Relaxed surfaces of MgFe10V6O24 (C2/m)

Miller indices refer to the conventional cell with roughly a = 10.2 Å, b = 5.9 Å, c = 14.4 Å, beta = 90.1°. A slab's termination, or an adsorbate's site, needn't be the most stable one. Unless it was free, the lattice is the bulk crystal's, which may come from another functional.

A (001) slab (10 Fe, 1 Mg, 24 O and 6 V atoms, net moment 3 μB), relaxed in r2SCAN:
41
Lattice="5.9117 0 0 -2.9559 5.1355 0 0 0 27.6335" pbc="T T F"
Fe 0 3.338 7.618
O -1.555 4.218 7.939
O 1.555 4.218 7.939
O 0 1.514 8.006
O 2.956 1.523 8.072
Fe 2.956 3.325 8.849
V 1.453 0.732 8.945
V 4.459 0.732 8.945
O 2.956 5.022 10.113
O 2.956 0 10.194
O 1.557 2.386 10.191
O 4.354 2.386 10.191
Fe 0 3.287 10.755
Fe 2.956 1.619 11.393
Fe 2.956 5.095 12.035
O 1.549 0.86 12.635
O 4.363 0.86 12.635
O 0 3.299 12.712
O 2.956 3.267 12.661
V 1.478 2.493 13.817
V 4.434 2.493 13.817
Mg 0 5.061 13.817
O 2.956 1.687 14.921
O 0 1.72 14.972
O -1.407 4.126 14.998
O 1.407 4.126 14.998
Fe 2.956 5.027 15.599
Fe 0 3.367 16.24
Fe 2.956 1.7 16.879
O -1.398 2.6 17.442
O 1.398 2.6 17.442
O 0 4.987 17.44
O 2.956 5.1 17.52
V -1.503 4.254 18.688
V 1.503 4.254 18.688
Fe 0 1.661 18.785
O 0 3.463 19.562
O 2.956 3.472 19.628
O 1.401 0.769 19.694
O 4.511 0.769 19.694
Fe 2.956 1.648 20.016
